Relaxed structures: Cmcm CaTi2O4(001) on F-43m BAs(100)

3 cells of CaTi2O4(001) on 4 of BAs(100), with [3-10] along [011]; the film is strained by +3.8% and −1.4% in the plane and −0.4% along its normal. The learned potential PET-MAD placed the film on the substrate, for up to three pairs of terminations. DFT then relaxed up to 6 Å on each side of the interface, with the rest of the substrate held and the rest of the film rigid, and the same atoms of each slab alone.

The interface (40 As, 40 B, 9 Ca, 36 O and 18 Ti atoms), relaxed in r2SCAN+rVV10:
143
Lattice="6.7606 0 0 0 6.7606 0 0 0 53.76" pbc="T T F"
As 3.379 2.132 6.758
As 3.378 4.646 6.758
B 2.387 1.756 8.495
B 4.371 1.759 8.498
B 2.39 5.006 8.501
B 4.367 5.01 8.503
As 1.796 0.002 9.379
As 4.967 0.004 9.376
As 1.741 3.38 9.514
As 5.02 3.385 9.513
B 0 0.001 10.522
B 0 3.382 10.634
B 3.382 0.001 10.753
B 3.381 3.38 10.816
As 0.001 1.676 11.818
As 0.001 5.089 11.818
As 3.381 1.679 11.924
As 3.381 5.082 11.924
B 1.69 1.69 13.062
B 5.07 1.69 13.062
B 1.69 5.07 13.062
B 5.07 5.07 13.062
As 1.69 0 14.257
As 5.07 0 14.257
As 1.69 3.38 14.257
As 5.07 3.38 14.257
B 0 0 15.452
B 3.38 0 15.452
B 0 3.38 15.452
B 3.38 3.38 15.452
As 0 1.69 16.647
As 3.38 1.69 16.647
As 0 5.07 16.647
As 3.38 5.07 16.647
B 1.69 1.69 17.842
B 5.07 1.69 17.842
B 1.69 5.07 17.842
B 5.07 5.07 17.842
As 1.69 0 19.038
As 5.07 0 19.038
As 1.69 3.38 19.038
As 5.07 3.38 19.038
B 0 0 20.233
B 3.38 0 20.233
B 0 3.38 20.233
B 3.38 3.38 20.233
As 0 1.69 21.428
As 3.38 1.69 21.428
As 0 5.07 21.428
As 3.38 5.07 21.428
B 1.69 1.69 22.623
B 5.07 1.69 22.623
B 1.69 5.07 22.623
B 5.07 5.07 22.623
As 1.69 0 23.818
As 5.07 0 23.818
As 1.69 3.38 23.818
As 5.07 3.38 23.818
B 0 0 25.013
B 3.38 0 25.013
B 0 3.38 25.013
B 3.38 3.38 25.013
As 6.755 1.692 26.223
As 0.003 5.068 26.184
As 3.384 5.069 26.158
As 3.375 1.691 26.258
B 1.723 5.067 27.334
B 5.047 5.078 27.346
B 1.643 1.693 27.459
B 5.101 1.686 27.466
As 1.707 3.421 28.621
As 5.06 3.415 28.624
As 1.681 6.72 28.602
As 5.032 6.727 28.633
B 6.738 5.889 29.343
B 0.002 4.23 29.38
B 3.334 6.743 29.832
B 3.358 3.412 29.866
As 3.378 1.681 30.972
As 3.273 5.106 31.079
Ca 5.476 3.552 32.073
Ca 4.386 0.321 33.407
Ca 1.952 4.668 33.58
O 6.456 4.809 33.697
O 2.156 0.149 33.848
O 4.395 2.575 33.822
O 6.213 0.527 35.04
O 1.751 2.816 35.05
O 3.966 5.072 35.035
Ti 1.464 0.809 35.297
Ti 3.85 2.951 35.45
Ti 6.056 5.19 35.402
O 1.233 5.538 36.136
O 3.482 1.042 36.181
O 5.737 3.312 36.275
Ti 5.515 1.268 36.696
Ti 0.993 3.527 36.698
Ti 3.251 5.794 36.687
O 0.799 1.472 37.147
O 3.053 3.765 37.175
O 5.289 5.979 37.154
O 5.07 1.718 38.553
Ca 2.717 1.81 38.554
O 0.563 3.972 38.553
Ca 4.971 4.063 38.554
O 2.817 6.225 38.553
Ca 0.464 6.317 38.554
O 0.828 1.443 39.987
O 3.081 3.696 39.987
O 5.335 5.95 39.987
Ti 5.484 1.291 40.429
Ti 0.977 3.544 40.429
Ti 3.231 5.798 40.429
O 3.524 1.009 41.053
O 5.777 3.262 41.053
O 1.27 5.516 41.053
Ti 1.562 0.728 41.675
Ti 3.816 2.981 41.675
Ti 6.069 5.235 41.675
O 6.224 0.58 42.117
O 1.717 2.833 42.117
O 3.97 5.087 42.117
Ca 4.317 0.227 43.512
O 1.981 0.305 43.534
Ca 6.57 2.48 43.512
O 4.235 2.559 43.534
Ca 2.063 4.734 43.512
O 6.488 4.812 43.534
O 6.256 0.539 44.883
O 1.749 2.792 44.883
O 4.003 5.046 44.883
Ti 1.595 0.693 45.446
Ti 3.849 2.947 45.446
Ti 6.102 5.2 45.446
O 3.58 0.96 45.94
O 5.834 3.213 45.94
O 1.327 5.467 45.94
Ti 5.601 1.195 46.471
Ti 1.094 3.449 46.471
Ti 3.348 5.702 46.471
O 0.755 1.533 47.033
O 3.009 3.786 47.033
O 5.263 6.04 47.033

The strained slab of Cmcm CaTi2O4(001) alone (9 Ca, 36 O and 18 Ti atoms), relaxed in r2SCAN+rVV10:
63
Lattice="6.7606 0 0 0 6.7606 0 0 0 26.88" pbc="T T F"
O 2.068 0.207 6.784
Ca 4.276 0.253 6.811
O 4.322 2.461 6.784
Ca 6.53 2.506 6.811
O 6.575 4.715 6.784
Ca 2.023 4.76 6.811
O 6.238 0.545 8.043
O 1.731 2.799 8.043
O 3.984 5.052 8.043
Ti 1.591 0.685 8.501
Ti 3.845 2.938 8.501
Ti 6.099 5.192 8.501
O 3.538 0.993 9.175
O 5.791 3.246 9.175
O 1.284 5.5 9.175
Ti 5.501 1.283 9.777
Ti 0.994 3.536 9.777
Ti 3.248 5.79 9.777
O 0.822 1.455 10.194
O 3.075 3.708 10.194
O 5.329 5.962 10.194
O 5.075 1.712 11.623
Ca 2.722 1.803 11.624
O 0.568 3.965 11.623
Ca 4.976 4.057 11.624
O 2.822 6.219 11.623
Ca 0.469 6.31 11.624
O 0.833 1.436 13.057
O 3.087 3.69 13.057
O 5.34 5.943 13.057
Ti 5.49 1.284 13.499
Ti 0.983 3.537 13.499
Ti 3.236 5.791 13.499
O 3.529 1.002 14.123
O 5.782 3.256 14.123
O 1.275 5.509 14.123
Ti 1.567 0.721 14.744
Ti 3.821 2.974 14.744
Ti 6.074 5.228 14.744
O 6.229 0.573 15.187
O 1.722 2.827 15.187
O 3.975 5.08 15.187
Ca 4.322 0.22 16.582
O 1.986 0.298 16.604
Ca 6.575 2.474 16.582
O 4.24 2.552 16.604
Ca 2.068 4.727 16.582
O 6.493 4.805 16.604
O 6.262 0.532 17.953
O 1.755 2.785 17.953
O 4.008 5.039 17.953
Ti 1.6 0.687 18.515
Ti 3.854 2.94 18.515
Ti 6.107 5.194 18.515
O 3.586 0.953 19.009
O 5.839 3.207 19.009
O 1.332 5.46 19.009
Ti 5.606 1.189 19.54
Ti 1.099 3.442 19.54
Ti 3.353 5.696 19.54
O 0.761 1.526 20.103
O 3.014 3.779 20.103
O 5.268 6.033 20.103

The interface (40 As, 40 B, 9 Ca, 36 O and 18 Ti atoms), relaxed in r2SCAN+rVV10:
143
Lattice="6.7606 0 0 0 6.7606 0 0 0 51.84" pbc="T T F"
B 3.373 3.38 6.634
B 3.384 0 6.863
As 0.004 2.063 7.533
As 0.002 4.701 7.535
As 3.384 1.738 7.716
As 3.382 5.024 7.715
B 1.58 1.749 8.868
B 5.19 1.747 8.871
B 1.578 5.013 8.87
B 5.188 5.011 8.872
As 1.65 0.001 10.001
As 5.112 0 10.002
As 1.713 3.381 10.109
As 5.05 3.379 10.111
B 0 0 11.24
B 3.38 0 11.193
B 0.001 3.38 11.265
B 3.381 3.38 11.287
As 0 1.69 12.437
As 3.38 1.69 12.437
As 0 5.07 12.437
As 3.38 5.07 12.437
B 1.69 1.69 13.632
B 5.07 1.69 13.632
B 1.69 5.07 13.632
B 5.07 5.07 13.632
As 1.69 0 14.827
As 5.07 0 14.827
As 1.69 3.38 14.827
As 5.07 3.38 14.827
B 0 0 16.022
B 3.38 0 16.022
B 0 3.38 16.022
B 3.38 3.38 16.022
As 0 1.69 17.217
As 3.38 1.69 17.217
As 0 5.07 17.217
As 3.38 5.07 17.217
B 1.69 1.69 18.412
B 5.07 1.69 18.412
B 1.69 5.07 18.412
B 5.07 5.07 18.412
As 1.69 0 19.607
As 5.07 0 19.607
As 1.69 3.38 19.607
As 5.07 3.38 19.607
B 0 0 20.802
B 3.38 0 20.802
B 0 3.38 20.802
B 3.38 3.38 20.802
As 0 1.69 21.998
As 3.38 1.69 21.998
As 0 5.07 21.998
As 3.38 5.07 21.998
B 1.69 1.69 23.193
B 5.07 1.69 23.193
B 1.69 5.07 23.193
B 5.07 5.07 23.193
As 1.69 0 24.388
As 5.07 0 24.388
As 1.69 3.38 24.388
As 5.07 3.38 24.388
B 0.008 0.013 25.591
B 3.373 0.004 25.577
B 0.006 3.367 25.588
B 3.38 3.375 25.567
As 0.034 5.07 26.746
As 3.399 5.061 26.737
As 3.352 1.698 26.775
As 6.754 1.695 26.831
B 1.726 5.034 27.942
B 5.111 5.048 27.902
B 4.997 1.673 27.994
B 1.718 1.724 28.062
As 5.065 3.402 29.129
As 1.618 6.736 29.173
As 5.098 6.715 29.188
As 1.641 3.457 29.286
B 3.374 5.882 29.803
B 3.428 4.249 30.403
Ca 3.65 1.506 31.579
Ca 6.221 3.57 31.715
O 3.628 3.844 31.778
Ca 1.383 6.059 31.91
O 1.45 1.559 32.01
O 5.971 5.792 32.064
O 5.552 1.801 33.142
O 1.16 4.078 33.243
O 3.38 6.368 33.172
Ti 5.43 6.476 33.599
Ti 1.009 1.95 33.702
Ti 3.241 4.246 33.671
O 0.643 0.022 34.363
O 2.896 2.329 34.409
O 5.142 4.557 34.425
Ti 2.662 0.317 34.914
Ti 4.884 2.556 34.893
Ti 0.367 4.801 34.911
O 0.176 2.737 35.348
O 2.483 4.993 35.319
O 4.704 0.497 35.35
O 2.212 0.733 36.761
Ca 6.62 0.825 36.762
O 4.466 2.987 36.761
Ca 2.113 3.078 36.762
O 6.72 5.24 36.761
Ca 4.367 5.332 36.762
O 4.731 0.458 38.195
O 0.224 2.711 38.195
O 2.477 4.965 38.195
Ti 2.627 0.305 38.638
Ti 4.88 2.559 38.638
Ti 0.373 4.813 38.638
O 0.666 0.024 39.261
O 2.92 2.277 39.261
O 5.173 4.531 39.261
Ti 0.958 1.996 39.882
Ti 3.211 4.249 39.882
Ti 5.465 6.503 39.882
O 5.62 1.848 40.325
O 1.112 4.102 40.325
O 3.366 6.355 40.325
Ca 3.713 1.495 41.72
O 1.377 1.573 41.742
Ca 5.966 3.749 41.72
O 3.63 3.827 41.742
Ca 1.459 6.002 41.72
O 5.884 6.08 41.742
O 5.652 1.807 43.091
O 1.145 4.061 43.091
O 3.399 6.314 43.091
Ti 0.991 1.962 43.654
Ti 3.244 4.215 43.654
Ti 5.498 6.469 43.654
O 2.976 2.228 44.148
O 5.23 4.482 44.148
O 0.723 6.735 44.148
Ti 2.744 0.21 44.679
Ti 4.997 2.464 44.679
Ti 0.49 4.717 44.679
O 4.658 0.547 45.241
O 0.151 2.801 45.241
O 2.405 5.055 45.241

The interface (40 As, 40 B, 9 Ca, 36 O and 18 Ti atoms), relaxed in r2SCAN+rVV10:
143
Lattice="6.7606 0 0 0 6.7606 0 0 0 53.76" pbc="T T F"
As 3.379 2.132 7.154
As 3.378 4.646 7.154
B 2.387 1.756 8.891
B 4.371 1.759 8.895
B 2.39 5.006 8.898
B 4.367 5.01 8.899
As 1.796 0.002 9.775
As 4.967 0.004 9.772
As 1.741 3.38 9.91
As 5.02 3.385 9.909
B 0 0.001 10.918
B 0 3.382 11.03
B 3.382 0.001 11.149
B 3.381 3.38 11.212
As 0.001 1.676 12.214
As 0.001 5.089 12.214
As 3.381 1.679 12.32
As 3.381 5.082 12.32
B 1.69 1.69 13.458
B 5.07 1.69 13.458
B 1.69 5.07 13.458
B 5.07 5.07 13.458
As 1.69 0 14.653
As 5.07 0 14.653
As 1.69 3.38 14.653
As 5.07 3.38 14.653
B 0 0 15.848
B 3.38 0 15.848
B 0 3.38 15.848
B 3.38 3.38 15.848
As 0 1.69 17.044
As 3.38 1.69 17.044
As 0 5.07 17.044
As 3.38 5.07 17.044
B 1.69 1.69 18.239
B 5.07 1.69 18.239
B 1.69 5.07 18.239
B 5.07 5.07 18.239
As 1.69 0 19.434
As 5.07 0 19.434
As 1.69 3.38 19.434
As 5.07 3.38 19.434
B 0 0 20.629
B 3.38 0 20.629
B 0 3.38 20.629
B 3.38 3.38 20.629
As 0 1.69 21.824
As 3.38 1.69 21.824
As 0 5.07 21.824
As 3.38 5.07 21.824
B 1.69 1.69 23.019
B 5.07 1.69 23.019
B 1.69 5.07 23.019
B 5.07 5.07 23.019
As 1.69 0 24.214
As 5.07 0 24.214
As 1.69 3.38 24.214
As 5.07 3.38 24.214
B 0 0 25.409
B 3.38 0 25.409
B 0 3.38 25.409
B 3.38 3.38 25.409
As 3.388 5.07 26.549
As 6.742 1.696 26.624
As 0.017 5.067 26.583
As 3.375 1.693 26.652
B 5.056 5.07 27.718
B 1.642 1.699 27.837
B 1.744 5.068 27.753
B 5.085 1.696 27.882
As 1.712 3.403 29.031
As 5.053 3.455 29.026
As 1.693 6.746 28.996
As 5.046 6.696 29.012
B 6.759 5.906 29.746
B 0.007 4.239 29.766
B 3.347 6.729 30.219
B 3.376 3.426 30.29
As 3.873 1.663 31.24
As 3.011 5.106 31.461
O 1.97 1.002 33.36
O 4.431 3.36 33.426
O 6.568 5.511 33.358
Ti 1.869 5.822 33.625
Ti 4.007 1.332 33.67
Ti 6.325 3.607 33.85
O 1.571 3.837 34.441
O 6.034 1.581 34.454
O 3.869 6.19 34.501
Ti 1.302 1.8 34.925
Ti 3.543 4.129 34.88
Ti 5.908 6.381 34.908
O 3.349 2.045 35.383
O 1.137 6.477 35.423
O 5.699 4.275 35.453
O 5.433 0.002 36.833
Ca 3.085 0.089 36.755
O 0.89 2.238 36.84
Ca 5.303 2.34 36.784
O 3.185 4.509 36.822
Ca 0.855 4.584 36.812
O 3.444 1.981 38.221
O 5.697 4.234 38.221
O 1.19 6.488 38.221
Ti 1.34 1.825 38.664
Ti 3.594 4.078 38.664
Ti 5.848 6.332 38.664
O 6.126 1.536 39.282
O 1.619 3.79 39.282
O 3.873 6.043 39.282
Ti 4.158 1.241 39.911
Ti 6.411 3.495 39.911
Ti 1.904 5.748 39.911
O 2.053 1.092 40.352
O 4.307 3.345 40.352
O 6.56 5.599 40.352
Ca 0.167 0.728 41.785
O 4.583 0.828 41.784
Ca 2.421 2.982 41.785
O 0.076 3.081 41.784
Ca 4.674 5.235 41.785
O 2.329 5.335 41.784
O 2.07 1.084 43.203
O 4.324 3.337 43.203
O 6.577 5.591 43.203
Ti 4.153 1.253 43.622
Ti 6.407 3.507 43.622
Ti 1.9 5.76 43.622
O 6.121 1.54 44.245
O 1.614 3.794 44.245
O 3.867 6.047 44.245
Ti 1.317 1.837 44.909
Ti 3.571 4.091 44.909
Ti 5.825 6.344 44.909
O 3.424 1.983 45.369
O 5.678 4.236 45.369
O 1.17 6.49 45.369
Ca 3.145 0.011 46.579
O 5.34 0.067 46.631
O 0.833 2.32 46.631
Ca 5.398 2.265 46.579
Ca 0.891 4.518 46.579
O 3.087 4.574 46.631

The strained slab of Cmcm CaTi2O4(001) alone (9 Ca, 36 O and 18 Ti atoms), relaxed in r2SCAN+rVV10:
63
Lattice="6.7606 0 0 0 6.7606 0 0 0 26.88" pbc="T T F"
O 2.156 1.028 6.777
O 4.41 3.281 6.777
O 6.663 5.535 6.777
Ti 4.079 1.359 7.329
Ti 6.333 3.612 7.329
Ti 1.826 5.865 7.33
O 6.089 1.603 7.903
O 1.581 3.856 7.903
O 3.835 6.11 7.903
Ti 1.303 1.881 8.361
Ti 3.556 4.135 8.361
Ti 5.81 6.389 8.361
O 3.414 2.023 8.921
O 5.668 4.277 8.921
O 1.161 6.53 8.921
O 5.426 0.011 10.284
Ca 3.09 0.094 10.299
O 0.919 2.264 10.284
Ca 5.344 2.348 10.299
O 3.173 4.518 10.284
Ca 0.837 4.602 10.299
O 3.446 1.997 11.696
O 5.7 4.251 11.696
O 1.193 6.505 11.696
Ti 1.343 1.841 12.139
Ti 3.596 4.095 12.139
Ti 5.85 6.348 12.139
O 6.129 1.553 12.757
O 1.622 3.806 12.757
O 3.875 6.06 12.757
Ti 4.16 1.258 13.386
Ti 6.414 3.511 13.386
Ti 1.907 5.765 13.386
O 2.055 1.108 13.827
O 4.309 3.362 13.827
O 6.562 5.615 13.827
Ca 0.17 0.745 15.26
O 4.585 0.844 15.259
Ca 2.423 2.998 15.26
O 0.078 3.098 15.259
Ca 4.677 5.252 15.26
O 2.332 5.351 15.259
O 2.072 1.101 16.678
O 4.326 3.354 16.678
O 6.58 5.608 16.678
Ti 4.156 1.27 17.097
Ti 6.409 3.523 17.097
Ti 1.902 5.777 17.097
O 6.123 1.557 17.72
O 1.616 3.811 17.72
O 3.87 6.064 17.72
Ti 1.32 1.854 18.384
Ti 3.573 4.107 18.384
Ti 5.827 6.361 18.384
O 3.426 1.999 18.844
O 5.68 4.253 18.844
O 1.173 6.506 18.844
Ca 3.147 0.028 20.053
O 5.343 0.083 20.106
O 0.835 2.337 20.106
Ca 5.4 2.282 20.053
Ca 0.893 4.535 20.053
O 3.089 4.59 20.106
